Relaxed point defects in Ba4SrAu2O8 (I4/mmm)

Each is one defect in a periodic cell, named by the atoms that it adds and removes. Nearby atoms may have rearranged, and its site needn't be the most stable one. Unless it was free, the lattice is the bulk crystal's, which may come from another functional.

One O vacancy (Au8Ba16O31Sr4, charge +2), loosely relaxed in r2SCAN:
59
Lattice="0 8.5546 -6.9871 8.5546 0 -6.9871 -8.5546 0 -6.9871" pbc="T T T"
Ba -1.85 6.679 -17.498
Ba 1.861 6.678 -17.498
Au 0 4.258 -15.651
Au -4.264 8.528 -15.727
Au 4.269 8.528 -15.721
O 0.003 6.292 -15.567
O -6.311 8.534 -15.6
O -2.228 8.535 -15.57
O 2.232 8.532 -15.57
O 6.318 8.536 -15.591
O 0.002 2.21 -15.383
Sr -0.003 8.533 -14.077
Ba -2.414 6.181 -13.996
Ba 2.416 6.181 -13.993
O -0.019 6.446 -12.416
O 2.291 8.553 -12.368
O -4.282 2.07 -12.055
O 4.284 2.07 -12.066
O -2.024 4.232 -12.069
O 1.986 4.22 -12.079
O -6.509 4.275 -12.056
O 6.517 4.276 -12.055
Au -0.015 4.409 -12.141
O -4.313 6.546 -12.091
O 4.32 6.534 -12.082
Sr -4.353 4.32 -10.488
Sr 4.359 4.337 -10.471
Ba -1.969 6.658 -10.48
Ba 1.961 6.655 -10.491
Ba -1.986 1.923 -10.398
Ba 1.996 1.921 -10.394
O -4.249 2.011 -8.868
O 4.248 2.012 -8.865
O -6.519 4.26 -8.854
O -2.036 4.278 -8.868
O 2.046 4.275 -8.879
O 6.517 4.269 -8.852
O -4.283 6.494 -8.889
O 4.286 6.497 -8.895
Au 0.004 4.274 -8.772
O 0.003 6.316 -8.668
O 0.009 2.236 -8.623
Sr -0.003 8.421 -7.354
Ba -6.092 2.348 -7.028
Ba 6.089 2.352 -7.024
Ba -2.372 6.157 -6.968
Ba 2.371 6.156 -6.976
Ba -2.345 2.382 -6.945
Ba 2.348 2.379 -6.945
O -2.28 0.012 -5.38
O -6.37 0.093 -5.377
O 6.389 0.093 -5.368
O 0.002 2.217 -5.36
O 0.002 6.288 -5.427
Au -4.311 0.03 -5.234
Au 4.323 0.028 -5.225
Au 0.003 4.264 -5.232
Ba -1.889 1.906 -3.484
Ba 1.887 1.901 -3.488

One O vacancy (Au8Ba16O31Sr4, charge +1, atomic moments summing to 0.8 μB), loosely relaxed in r2SCAN:
59
Lattice="0 8.5546 -6.9871 8.5546 0 -6.9871 -8.5546 0 -6.9871" pbc="T T T"
Ba -1.853 6.695 -17.499
Ba 1.863 6.692 -17.501
Au 0.001 4.25 -15.683
Au -4.264 8.524 -15.722
Au 4.266 8.523 -15.72
O 0.003 6.284 -15.595
O -6.314 8.529 -15.603
O -2.226 8.536 -15.563
O 2.228 8.534 -15.566
O 6.316 8.528 -15.599
O 0.001 2.199 -15.417
Sr -0.004 8.518 -14.081
Ba -2.394 6.158 -13.979
Ba 2.396 6.154 -13.98
O 0.002 6.514 -12.465
O -2.052 4.24 -12.053
O 2.027 4.229 -12.059
O -6.508 4.275 -12.059
Au -0.011 4.303 -12.128
O 6.513 4.282 -12.057
O -4.317 6.54 -12.09
O 4.327 6.533 -12.084
O -4.288 2.068 -12.047
O 4.288 2.073 -12.048
Sr -4.347 4.338 -10.504
Sr 4.354 4.348 -10.482
Ba -1.942 6.634 -10.519
Ba 1.939 6.63 -10.521
Ba -1.987 1.953 -10.399
Ba 1.994 1.955 -10.404
O -6.512 4.253 -8.866
O -2.039 4.283 -8.854
O 2.051 4.277 -8.854
O 6.513 4.261 -8.867
O -4.286 6.489 -8.899
O 4.294 6.49 -8.9
O -4.251 2.015 -8.847
O 4.248 2.013 -8.845
Au 0.004 4.28 -8.749
O 0.002 6.327 -8.66
O 0.004 2.241 -8.606
Sr -0.004 8.434 -7.427
Ba -6.109 2.359 -6.993
Ba 6.107 2.363 -6.993
Ba -2.375 6.165 -6.978
Ba 2.377 6.168 -6.978
Ba -2.342 2.373 -6.935
Ba 2.339 2.367 -6.936
O -2.286 0.008 -5.369
O 2.291 0.004 -5.367
O -6.381 0.097 -5.367
O 6.39 0.097 -5.365
O 0 6.29 -5.427
O 0.002 2.217 -5.347
Au -4.317 0.034 -5.228
Au 4.322 0.029 -5.227
Au 0.002 4.267 -5.222
Ba -1.905 1.902 -3.486
Ba 1.905 1.9 -3.484

One Ba vacancy (Au8Ba15O32Sr4, charge -2), loosely relaxed in r2SCAN:
59
Lattice="0 8.5546 -6.9871 8.5546 0 -6.9871 -8.5546 0 -6.9871" pbc="T T T"
Ba -1.968 6.587 -17.461
Ba 1.892 6.594 -17.395
O 1.963 4.162 -15.767
O -0.021 2.247 -15.662
Au -0.052 4.254 -15.705
O -6.308 8.523 -15.668
Au -4.3 8.495 -15.704
Au 4.197 8.539 -15.747
O 6.204 8.527 -15.731
O -0.041 6.303 -15.562
O -2.251 8.509 -15.556
O 2.155 8.529 -15.569
Ba 2.416 6.047 -13.977
Ba -2.4 6.151 -13.975
Sr -0.029 8.522 -13.976
O -0.043 6.3 -12.393
O -2.248 8.51 -12.388
O 2.156 8.53 -12.386
O -0.026 2.243 -12.284
O -6.306 8.531 -12.292
O 1.959 4.155 -12.195
Au -0.056 4.251 -12.247
Au -4.298 8.498 -12.248
Au 4.198 8.54 -12.205
O 6.204 8.531 -12.214
O -4.31 2.037 -12.108
O -6.518 4.242 -12.113
O -2.113 4.22 -12.133
O 6.521 4.252 -12.105
O -4.332 6.441 -12.136
O 4.259 6.521 -12.112
Sr -4.314 4.244 -11.031
Ba 1.894 6.587 -10.562
Ba 1.897 1.895 -10.519
Ba -1.966 6.583 -10.488
Ba -1.964 1.891 -10.403
Sr 4.248 4.237 -9.933
O 2.04 4.241 -8.853
O -2.031 4.255 -8.854
O -4.298 6.519 -8.857
O -4.398 1.954 -8.767
O 4.245 2.035 -8.849
Au -0.011 4.195 -8.759
O 6.445 4.22 -8.828
O 4.224 6.438 -8.833
O -0.021 6.201 -8.748
O -0.021 2.152 -8.579
Sr -6.515 2.035 -6.985
Ba 6.44 2.028 -6.986
Ba 2.329 2.326 -6.986
Ba -2.506 2.412 -6.987
Ba -2.151 6.4 -6.987
Ba 2.03 6.435 -6.99
O -0.022 2.151 -5.394
O -4.391 1.958 -5.2
Au -0.014 4.193 -5.216
O -0.025 6.2 -5.23
Ba -1.959 1.887 -3.569
Ba 1.899 1.892 -3.455

One Au vacancy (Au7Ba16O32Sr4, charge -3), loosely relaxed in r2SCAN:
59
Lattice="0 8.5546 -6.9871 8.5546 0 -6.9871 -8.5546 0 -6.9871" pbc="T T T"
Sr 0.001 8.451 -20.695
Ba -1.927 6.706 -17.411
Ba 1.928 6.707 -17.413
Au 0.002 4.278 -15.774
O -4.19 6.517 -15.824
O 4.196 6.518 -15.829
Au -4.277 8.553 -15.72
O 0.002 2.249 -15.627
O 0.002 6.305 -15.628
O -6.314 8.474 -15.613
O 6.312 8.469 -15.615
Ba -6.123 6.204 -14.03
Ba 6.125 6.204 -14.032
Ba -2.245 2.438 -13.893
Ba 2.245 2.434 -13.891
Ba -2.242 6.122 -13.892
Ba 2.247 6.119 -13.891
O -0.002 1.824 -12.395
O 0.002 6.732 -12.395
O -6.299 8.537 -12.353
O 6.302 8.537 -12.352
O -4.293 2.024 -12.103
O 4.299 2.025 -12.103
O -6.519 4.277 -12.12
O -2.453 4.276 -12.061
O 2.451 4.278 -12.059
O 6.518 4.277 -12.123
O -4.294 6.533 -12.102
O 4.297 6.531 -12.102
Sr -4.38 4.28 -10.75
Sr 4.38 4.275 -10.75
Ba -1.841 2.033 -10.563
Ba 1.845 2.034 -10.564
Ba -1.843 6.523 -10.564
Ba 1.843 6.523 -10.564
O -6.526 4.272 -8.89
O 6.531 4.284 -8.892
O -4.363 2.035 -8.838
O 4.356 2.037 -8.842
O -2.026 4.279 -8.83
O 2.029 4.28 -8.827
Au 4.275 0 -8.736
Au 0.002 4.28 -8.679
O -2.24 0.079 -8.626
O 2.239 0.086 -8.629
O 0.008 2.254 -8.577
O -0.005 6.307 -8.575
Ba -2.43 2.352 -7.045
Ba 2.432 2.354 -7.043
Sr 0.001 0.107 -6.715
O -2.251 0.023 -5.365
O 2.254 0.021 -5.367
O 0.001 2.243 -5.346
O -0.001 6.313 -5.347
Au -4.275 0.002 -5.24
Au 4.278 0 -5.241
Au 0 4.278 -5.239
Ba -1.926 1.849 -3.436
Ba 1.93 1.849 -3.437

One interstitial O atom (Au8Ba16O33Sr4, charge -2), loosely relaxed in r2SCAN:
61
Lattice="0 8.5546 -6.9871 8.5546 0 -6.9871 -8.5546 0 -6.9871" pbc="T T T"
Ba -1.898 6.656 -17.466
Ba 1.901 6.654 -17.473
O -0.001 2.243 -15.654
Au 0.004 4.247 -15.742
O -6.311 8.549 -15.656
Au 4.308 8.548 -15.739
O 0.007 6.242 -15.552
O 2.314 8.546 -15.554
Sr 0.003 8.553 -15.041
Ba -2.316 6.235 -13.942
Ba 2.32 6.234 -13.945
Sr -0.001 -0.001 -12.912
O -0.004 2.312 -12.408
O -6.241 8.552 -12.411
O 0.005 6.308 -12.309
O 2.245 8.549 -12.314
Au 0.002 4.305 -12.219
Au 4.248 8.552 -12.222
O -4.286 2.046 -12.109
O 4.276 2.055 -12.111
O -6.51 4.266 -12.108
O -2.048 4.285 -12.107
O 2.054 4.273 -12.11
O 6.498 4.278 -12.109
O -4.267 6.509 -12.109
O 4.28 6.499 -12.11
Sr -4.276 4.277 -10.56
Sr 4.278 4.278 -10.638
O 0 0 -10.483
Ba -1.901 1.9 -10.485
Ba 1.901 1.897 -10.481
Ba -1.885 6.668 -10.486
Ba 1.894 6.661 -10.484
O -4.287 2.046 -8.87
O 4.275 2.037 -8.866
O -6.504 4.267 -8.87
O -2.044 4.287 -8.869
O 2.045 4.275 -8.87
O 6.516 4.28 -8.868
O -4.266 6.502 -8.87
O 4.281 6.512 -8.869
Au -4.307 0 -8.754
Au 0.002 4.306 -8.755
O 6.313 0 -8.662
O 0.006 6.311 -8.667
O -2.311 0.004 -8.561
O -0.002 2.311 -8.566
Ba -6.243 2.311 -7.05
Ba -2.319 2.32 -6.956
Ba 2.318 2.317 -6.956
Ba 6.235 2.32 -7.046
Ba -2.311 6.241 -7.049
Ba 2.321 6.232 -7.048
O 6.242 0.002 -5.419
O 0.002 6.241 -5.42
O -2.243 0.008 -5.32
O -0.009 2.244 -5.322
Au -4.246 0.003 -5.234
Au -0.004 4.247 -5.233
Ba -1.895 1.894 -3.491
Ba 1.886 1.885 -3.503

One interstitial Ba atom (Au8Ba17O32Sr4, charge +2), loosely relaxed in r2SCAN:
61
Lattice="0 8.5546 -6.9871 8.5546 0 -6.9871 -8.5546 0 -6.9871" pbc="T T T"
Ba 0.001 8.553 -18.111
Ba -2.14 6.413 -17.302
Ba 2.145 6.411 -17.298
Au 0.002 4.263 -15.724
O 0.003 6.299 -15.678
Au -4.293 8.552 -15.722
O -2.258 8.554 -15.678
O 2.258 8.551 -15.677
Au 4.294 8.552 -15.721
O 0.002 2.223 -15.589
O -6.333 8.552 -15.589
O 6.333 8.552 -15.589
Ba -2.339 6.213 -13.984
Ba 2.344 6.209 -13.983
Ba -2.334 2.336 -13.946
Ba 2.334 2.334 -13.942
Ba -6.219 6.216 -13.944
Ba 6.222 6.219 -13.943
O 2.227 8.552 -12.352
O 0.002 6.328 -12.35
O -0.003 2.269 -12.234
Au 0 4.295 -12.205
O -6.285 8.552 -12.237
O -4.3 2.04 -12.11
O 4.301 2.041 -12.107
O -6.516 4.251 -12.107
O -2.041 4.299 -12.108
O 2.041 4.299 -12.105
O 6.512 4.253 -12.107
O -4.251 6.514 -12.109
O 4.255 6.514 -12.107
Sr -4.277 4.276 -11.049
Sr 4.277 4.278 -11.043
Ba -1.948 6.607 -10.442
Ba 1.95 6.606 -10.443
Ba -2.142 2.14 -10.312
Ba 2.144 2.139 -10.312
O -4.327 2.028 -8.816
O 4.318 2.028 -8.815
O -6.522 4.229 -8.815
O 6.527 4.238 -8.819
O -2.027 4.326 -8.819
O 2.032 4.317 -8.816
O -4.227 6.523 -8.814
O 4.237 6.522 -8.814
O 0 2.255 -8.69
Au 0.002 4.29 -8.737
O 0.002 6.331 -8.603
Ba -2.344 2.344 -6.998
Ba 2.341 2.34 -6.996
Sr 0.001 -0.001 -6.54
O -2.223 0.004 -5.363
O -0.004 2.224 -5.363
O 6.286 0.002 -5.251
Au -4.257 0.001 -5.221
Au 4.259 0 -5.221
Au -0.002 4.257 -5.219
O 0.001 6.284 -5.247
Ba -1.948 1.948 -3.454
Ba 1.949 1.946 -3.455
Sr 0 0 -0.717

One interstitial Ba atom (Au8Ba17O32Sr4, charge +1, atomic moments summing to 0.9 μB), loosely relaxed in r2SCAN:
61
Lattice="0 8.5546 -6.9871 8.5546 0 -6.9871 -8.5546 0 -6.9871" pbc="T T T"
Ba 0.001 8.553 -18.089
Ba -2.141 6.417 -17.317
Ba 2.143 6.416 -17.313
Au 0.002 4.262 -15.727
O 0 6.299 -15.682
O -2.258 8.552 -15.682
Au 4.295 8.553 -15.724
O 0.003 2.22 -15.592
O -6.335 8.553 -15.591
O 6.335 8.551 -15.592
Ba -2.351 6.204 -13.967
Ba 2.352 6.205 -13.969
Ba -2.34 2.34 -13.929
Ba 2.337 2.337 -13.926
Ba -6.214 6.213 -13.927
Ba 6.218 6.216 -13.927
Sr 0.001 8.554 -13.586
O 0.001 6.355 -12.356
O 2.191 8.553 -12.359
O -0.014 2.239 -12.255
O -6.326 8.542 -12.264
Au 0 4.293 -12.209
Au 4.264 8.552 -12.215
O -4.298 2.081 -12.098
O 4.308 2.082 -12.103
O 6.485 4.244 -12.102
O -6.487 4.252 -12.098
O -2.07 4.3 -12.1
O 2.071 4.306 -12.1
O -4.253 6.476 -12.098
O 4.249 6.468 -12.102
Sr -4.277 4.277 -10.968
Sr 4.278 4.276 -10.986
Ba -1.939 6.617 -10.459
Ba 1.943 6.615 -10.46
Ba -2.141 2.135 -10.33
Ba 2.144 2.138 -10.327
O -4.328 2.031 -8.817
O 4.317 2.029 -8.818
O -6.521 4.23 -8.817
O 6.527 4.241 -8.822
O -2.03 4.325 -8.822
O 2.032 4.314 -8.82
O -4.228 6.522 -8.815
O 4.238 6.523 -8.817
Au -4.295 -0.001 -8.738
O 2.258 0 -8.693
O 0.003 2.255 -8.695
Au 0.001 4.292 -8.74
O 0.001 6.333 -8.604
Ba -2.35 2.348 -6.986
Ba 2.354 2.348 -6.979
O -2.19 0.003 -5.372
O -0.002 2.199 -5.369
O 6.331 0.013 -5.282
O 0.013 6.312 -5.266
Au -4.261 0.002 -5.227
Au -0.001 4.258 -5.221
Ba -1.942 1.938 -3.471
Ba 1.941 1.935 -3.472
Sr 0 -0.001 -0.672

One interstitial Sr atom (Au8Ba16O32Sr5, charge +2), relaxed in r2SCAN:
61
Lattice="0 8.5546 -6.9871 8.5546 0 -6.9871 -8.5546 0 -6.9871" pbc="T T T"
Ba -2.073 6.482 -17.308
Ba 2.084 6.473 -17.295
Au -0.003 4.286 -15.708
Au -4.269 8.548 -15.711
O -0.001 2.25 -15.603
O 0.002 6.342 -15.608
O -6.305 8.549 -15.604
O -2.215 8.553 -15.607
O 2.214 8.551 -15.605
Sr 0.002 8.553 -14.166
Ba -2.344 2.346 -13.947
Ba 2.35 2.349 -13.932
Ba -6.209 6.207 -13.943
Ba -2.363 6.19 -13.93
Ba 2.375 6.178 -13.92
Ba 6.206 6.203 -13.935
O -0.002 6.282 -12.355
O -0.002 2.223 -12.226
Au 0 4.266 -12.184
O -6.33 8.553 -12.23
O -4.274 2.05 -12.076
O 4.276 2.048 -12.061
O -6.506 4.277 -12.074
O -2.05 4.274 -12.076
O 2.047 4.272 -12.058
O 6.507 4.279 -12.063
O -4.277 6.506 -12.076
O 4.282 6.508 -12.062
Sr 0.002 -0.001 -11.492
Sr -4.276 4.279 -10.894
Sr 4.28 4.278 -10.762
Ba -1.943 6.61 -10.477
Ba 1.936 6.619 -10.49
Ba -2.081 2.079 -10.308
Ba 2.075 2.071 -10.318
O -4.307 2.024 -8.813
O 4.296 2.04 -8.821
O -6.527 4.251 -8.811
O -2.025 4.304 -8.818
O 2.042 4.294 -8.822
O 6.516 4.26 -8.824
O -4.249 6.527 -8.813
O 4.258 6.511 -8.822
Au 4.269 0.004 -8.726
Au 0.006 4.265 -8.726
O 6.306 0 -8.618
O 0 2.21 -8.62
O 0.004 6.301 -8.616
Sr 0 8.553 -7.818
Ba -2.374 2.372 -6.937
Ba 2.364 2.364 -6.941
O -2.27 0 -5.366
O 2.273 0.002 -5.367
O 0.001 2.27 -5.367
Au -4.286 0.001 -5.2
Au 4.289 0 -5.199
O 6.333 0.001 -5.246
Au -0.001 4.286 -5.197
O 0.001 6.33 -5.24
Ba -1.934 1.935 -3.502
Ba 1.944 1.943 -3.488

One interstitial Sr atom (Au8Ba16O32Sr5, charge +1, atomic moments summing to 0.9 μB), loosely relaxed in r2SCAN:
61
Lattice="0 8.5546 -6.9871 8.5546 0 -6.9871 -8.5546 0 -6.9871" pbc="T T T"
Ba -2.082 6.471 -17.321
Ba 2.088 6.47 -17.317
Au 0.001 4.285 -15.713
Au -4.273 8.551 -15.715
O 0.002 2.245 -15.598
O 0.001 6.341 -15.624
O -6.312 8.552 -15.602
O -2.216 8.551 -15.623
O 2.217 8.553 -15.621
O 6.312 8.552 -15.6
Ba -2.348 2.349 -13.929
Ba 2.351 2.348 -13.919
Ba -6.205 6.203 -13.922
Ba -2.374 6.182 -13.923
Ba 2.376 6.179 -13.923
Ba 6.207 6.202 -13.919
O -0.002 6.315 -12.37
O -6.371 8.546 -12.262
O -0.01 2.192 -12.248
Au 0 4.266 -12.193
Au 4.288 8.552 -12.198
O -4.277 2.08 -12.069
O 4.289 2.088 -12.063
O -6.474 4.273 -12.066
O -2.077 4.277 -12.07
O 2.075 4.286 -12.061
O 6.471 4.265 -12.065
O -4.274 6.469 -12.066
O 4.268 6.471 -12.063
Sr 0 0 -11.4
Sr -4.275 4.275 -10.833
Sr 4.277 4.279 -10.805
Ba -1.932 6.625 -10.488
Ba 1.929 6.627 -10.494
Ba -2.086 2.082 -10.327
Ba 2.087 2.079 -10.332
O -4.31 2.029 -8.816
O 4.298 2.034 -8.819
O -6.521 4.249 -8.814
O -2.029 4.307 -8.819
O 2.037 4.296 -8.821
O 6.522 4.26 -8.823
O -4.246 6.522 -8.813
O 4.256 6.517 -8.82
Au 4.273 0 -8.725
Au 0.003 4.269 -8.728
O 0.002 2.212 -8.637
O 0.001 6.309 -8.613
Sr 0.001 8.553 -7.743
Sr 0.001 0.001 -7.083
Ba -2.375 2.374 -6.937
Ba 2.374 2.374 -6.935
O -2.226 0 -5.384
O 2.234 0.001 -5.385
O 0 2.231 -5.385
O 6.368 0.009 -5.273
O 0.008 6.366 -5.264
Au -4.286 0.002 -5.21
Au -0.002 4.285 -5.207
Ba -1.928 1.927 -3.508
Ba 1.93 1.93 -3.501

One interstitial Au atom (Au9Ba16O32Sr4, charge +3), relaxed in r2SCAN:
61
Lattice="0 8.5546 -6.9871 8.5546 0 -6.9871 -8.5546 0 -6.9871" pbc="T T T"
Ba -1.982 6.57 -17.346
Ba 1.989 6.566 -17.341
O -0.004 2.276 -15.658
Au -0.001 4.298 -15.712
O -6.278 8.548 -15.66
Au -4.257 8.552 -15.713
O 0.004 6.324 -15.538
O 2.232 8.549 -15.536
Ba -2.36 2.361 -13.955
Ba 2.361 2.361 -13.956
Ba -6.193 6.192 -13.953
Ba 6.194 6.192 -13.957
Ba -2.384 6.168 -13.89
Ba 2.393 6.162 -13.89
O -0.004 2.043 -12.376
O 6.512 8.552 -12.379
O 0.001 6.166 -12.311
Au 0.002 -0.001 -12.068
Au 0 4.195 -12.111
O -4.224 2.04 -12.022
O 4.216 2.032 -12.023
O -2.037 4.225 -12.023
O 2.032 4.213 -12.021
O -6.52 4.325 -12.024
O 6.52 4.338 -12.024
O -4.325 6.517 -12.026
O 4.34 6.525 -12.023
Ba -1.964 6.591 -10.495
Ba 1.971 6.585 -10.499
Ba -1.981 1.98 -10.353
Ba 1.985 1.98 -10.359
Sr -4.269 4.27 -10.412
Sr 4.276 4.277 -10.33
O -4.274 2.04 -8.832
O 4.265 2.046 -8.827
O -6.514 4.282 -8.828
O -2.04 4.272 -8.834
O 2.047 4.265 -8.826
O 6.508 4.29 -8.828
O -4.28 6.514 -8.83
O 4.29 6.508 -8.828
Au 4.258 0.001 -8.725
O 6.28 0.004 -8.672
Au 0.002 4.256 -8.726
O 0.006 6.277 -8.672
O -0.001 2.229 -8.551
O -2.23 0.001 -8.55
Sr 0.001 8.553 -8.011
Sr 0.001 -0.001 -7.499
Ba -2.393 2.392 -6.906
Ba 2.386 2.385 -6.903
O -6.51 0.001 -5.393
O 0.005 6.51 -5.39
O -2.386 0.002 -5.326
O 2.387 0.002 -5.323
O -0.004 2.386 -5.326
Au -4.357 -0.001 -5.128
Au 4.358 0.002 -5.124
Au -0.002 4.357 -5.127
Ba -1.971 1.97 -3.511
Ba 1.963 1.966 -3.507

One interstitial Au atom (Au9Ba16O32Sr4, charge +1), loosely relaxed in r2SCAN:
61
Lattice="0 8.5546 -6.9871 8.5546 0 -6.9871 -8.5546 0 -6.9871" pbc="T T T"
Au 0.004 8.551 -19.054
Ba -1.971 6.582 -17.373
Ba 1.977 6.581 -17.373
Au -0.002 4.294 -15.708
Au -4.261 8.552 -15.709
O -0.004 2.267 -15.643
O -6.289 8.549 -15.646
O 0.003 6.328 -15.539
O -2.227 8.553 -15.537
O 2.226 8.55 -15.539
Sr -0.002 8.551 -14.302
Ba -2.34 2.339 -13.92
Ba 2.345 2.344 -13.911
Ba -6.214 6.213 -13.916
Ba -2.377 6.176 -13.908
Ba 2.379 6.176 -13.912
Ba 6.21 6.209 -13.911
O 0.014 2.216 -12.295
O -0.027 6.304 -12.333
O -2.243 8.531 -12.333
O 6.336 8.539 -12.298
Au -0.006 4.281 -12.156
Au -4.266 8.551 -12.157
O 4.273 2.045 -12.038
O -4.262 2.057 -12.036
O -6.501 4.288 -12.039
O -2.057 4.26 -12.036
O 2.042 4.268 -12.035
O 6.51 4.283 -12.039
O -4.287 6.501 -12.04
O 4.286 6.513 -12.037
Sr -4.268 4.268 -10.494
Ba -1.957 6.601 -10.505
Ba 1.945 6.611 -10.527
Ba -1.962 1.961 -10.384
Ba 1.972 1.967 -10.386
Sr 4.278 4.277 -10.403
O -4.28 2.039 -8.828
O 4.279 2.048 -8.828
O -6.515 4.276 -8.821
O -2.039 4.279 -8.83
O 2.047 4.281 -8.826
O 6.508 4.275 -8.827
O -4.274 6.517 -8.821
O 4.272 6.508 -8.826
Au 4.259 0.003 -8.72
O 6.287 0.004 -8.657
Au 0.003 4.26 -8.723
O 0.005 6.287 -8.657
O 0 2.226 -8.552
Ba -2.377 2.378 -6.93
Ba 2.376 2.375 -6.922
O -6.33 0.015 -5.311
O 2.249 0.027 -5.345
O 0.024 2.247 -5.346
O -0.014 6.334 -5.307
Au 4.272 0.006 -5.169
Au 0.004 4.269 -5.169
Ba -1.944 1.945 -3.538
Ba 1.954 1.956 -3.517
Sr 0 0 -0.992

One interstitial Au atom (Au9Ba16O32Sr4, charge +2, atomic moments summing to 0.9 μB), loosely relaxed in r2SCAN:
61
Lattice="0 8.5546 -6.9871 8.5546 0 -6.9871 -8.5546 0 -6.9871" pbc="T T T"
Au 0.001 8.553 -19.008
Ba -1.998 6.556 -17.403
Ba 1.994 6.562 -17.328
O 1.999 4.282 -15.805
O 4.274 6.558 -15.804
O -0.015 2.271 -15.651
Au -0.021 4.295 -15.702
O -6.283 8.535 -15.653
Au -4.259 8.53 -15.7
O -0.008 6.325 -15.554
O -2.23 8.544 -15.55
Ba -2.322 2.324 -13.933
Ba 2.365 2.364 -13.94
Ba -6.23 6.228 -13.932
Ba -2.343 6.209 -13.894
Ba 2.393 6.163 -13.9
Ba 6.191 6.188 -13.94
O 0.004 2.133 -12.338
O -0.02 6.233 -12.313
O -2.321 8.533 -12.311
O 6.425 8.55 -12.339
O 4.245 1.987 -12.052
O -4.247 2.074 -12.056
O -2.073 4.247 -12.055
Au -0.025 4.237 -12.146
O 1.992 4.242 -12.054
O -6.481 4.303 -12.055
O 6.564 4.309 -12.052
O -4.304 6.478 -12.057
O 4.313 6.565 -12.054
Au -4.317 8.525 -12.147
Sr -4.277 4.276 -10.857
Ba -1.968 6.586 -10.458
Ba 1.97 6.585 -10.539
Ba 1.999 1.997 -10.416
Ba -1.992 1.991 -10.34
Sr 4.279 4.277 -9.932
O -4.275 1.996 -8.816
O 4.273 2.071 -8.796
O -1.998 4.274 -8.815
O 2.071 4.273 -8.798
O 6.486 4.282 -8.798
O 4.282 6.483 -8.797
Au 4.26 0.023 -8.712
O 6.285 0.016 -8.664
Au 0.023 4.258 -8.714
O 0.019 6.282 -8.665
O 2.23 0.009 -8.566
O 0.01 2.229 -8.566
Sr 0.002 8.553 -7.97
Sr 0 0 -7.462
Ba 2.345 2.344 -6.907
Ba -2.392 2.391 -6.913
O -6.423 0.004 -5.355
O -0.005 6.419 -5.352
O 2.323 0.021 -5.327
O 0.019 2.319 -5.324
Au 4.319 0.027 -5.16
Au 0.026 4.315 -5.158
Ba -1.969 1.968 -3.549
Ba 1.969 1.967 -3.472

O in place of one Ba atom (Au8Ba15O33Sr4, charge -2), loosely relaxed in r2SCAN:
60
Lattice="0 8.5546 -6.9871 8.5546 0 -6.9871 -8.5546 0 -6.9871" pbc="T T T"
Ba -2.012 6.56 -17.471
Ba 1.829 6.788 -17.479
O 1.826 4.626 -16.05
Au -0.129 4.31 -15.708
O -6.282 8.449 -15.661
Au -4.266 8.365 -15.678
Au 4.192 8.533 -15.729
O 6.198 8.505 -15.703
O 0.038 2.309 -15.629
O -0.138 6.345 -15.568
O -2.226 8.415 -15.522
O 2.146 8.54 -15.542
Sr -0.074 8.482 -14.05
Ba 2.444 6.065 -13.953
Ba -2.446 6.104 -13.927
O -0.055 6.27 -12.39
O -2.25 8.496 -12.352
O 2.169 8.481 -12.368
O -0.036 2.215 -12.251
O 1.942 4.127 -12.218
Au -0.073 4.225 -12.235
Au -4.293 8.514 -12.223
Au 4.205 8.517 -12.185
O 6.211 8.512 -12.192
O -4.319 2.014 -12.064
O 4.186 1.975 -12.112
O -6.519 4.24 -12.095
O -2.129 4.2 -12.077
O -4.365 6.462 -12.114
O 4.272 6.494 -12.108
O 6.52 4.226 -12.035
Sr -4.371 4.283 -10.887
Ba 1.893 6.527 -10.554
Ba 1.876 1.923 -10.487
Ba -1.964 6.563 -10.482
Ba -2.001 1.871 -10.369
Sr 4.262 4.165 -9.95
O 2.024 4.195 -8.855
O -4.329 6.52 -8.886
O -4.262 1.776 -8.752
O 4.249 2.022 -8.798
O 6.422 4.14 -8.75
O -2.044 4.243 -8.809
O 4.21 6.309 -8.821
Au -0.027 4.165 -8.74
O -0.023 6.17 -8.741
O -5.697 3.656 -8.649
O -0.044 2.124 -8.547
Ba -2.158 6.37 -6.984
Ba 2.039 6.375 -6.992
Sr -6.505 1.959 -6.925
Ba 6.436 2.004 -6.941
Ba 2.324 2.309 -6.94
Ba -2.509 2.408 -6.94
O -6.299 0.021 -5.346
O -0.006 2.144 -5.341
Au -0.011 4.183 -5.181
O -0.052 6.192 -5.248
Ba -1.92 1.849 -3.53
Ba 1.933 1.806 -3.442

O in place of one Ba atom (Au8Ba15O33Sr4, charge -4), relaxed in r2SCAN:
60
Lattice="0 8.5546 -6.9871 8.5546 0 -6.9871 -8.5546 0 -6.9871" pbc="T T T"
Ba -1.998 6.56 -17.479
Ba 1.838 6.563 -17.39
Au -0.132 4.238 -15.751
Au 4.158 8.546 -15.792
O -0.085 2.239 -15.721
Au -4.323 8.422 -15.749
O 6.162 8.486 -15.735
O -0.111 6.287 -15.573
O -2.274 8.444 -15.566
O 2.118 8.536 -15.593
Ba 2.454 5.996 -13.979
Ba -2.474 6.081 -13.978
Sr -0.079 8.478 -13.979
O -0.113 6.284 -12.386
O -2.269 8.444 -12.382
O 2.119 8.534 -12.369
O -0.089 2.236 -12.232
Au -0.133 4.235 -12.205
O -4.381 6.369 -12.151
Au -4.32 8.422 -12.209
O -6.32 8.469 -12.24
Au 4.159 8.546 -12.162
O 6.163 8.487 -12.216
O 4.174 1.87 -12.087
O -2.185 4.176 -12.142
O 1.868 4.173 -12.088
O 6.544 4.194 -11.985
O 4.197 6.545 -11.993
Sr -4.344 4.215 -10.899
Ba 1.85 1.851 -10.557
Ba 1.839 6.559 -10.573
Ba -1.997 6.559 -10.474
Ba -1.997 1.838 -10.396
Sr 4.214 4.212 -10.069
O -2.012 4.196 -8.979
O -4.361 6.546 -8.979
O -4.385 1.869 -8.877
O -6.685 4.177 -8.887
O 4.232 2.041 -8.841
Au -0.011 4.158 -8.809
O 2.037 4.23 -8.849
O 6.37 4.177 -8.819
O -0.069 6.162 -8.756
O 4.173 6.37 -8.823
O 2.233 8.464 -8.739
O -0.022 2.118 -8.603
Ba 6.457 1.956 -6.99
Ba 2.327 2.329 -6.991
Sr -6.077 2.482 -6.991
Ba -2.561 2.456 -6.99
O -4.355 4.203 -6.99
Ba -2.466 6.091 -6.991
Ba 1.951 6.455 -6.994
O -0.022 2.117 -5.376
Au -0.01 4.157 -5.172
O -0.071 6.161 -5.228
O 4.231 2.04 -5.136
O 2.039 4.231 -5.14
Ba -1.994 1.837 -3.578
Ba 1.85 1.85 -3.427
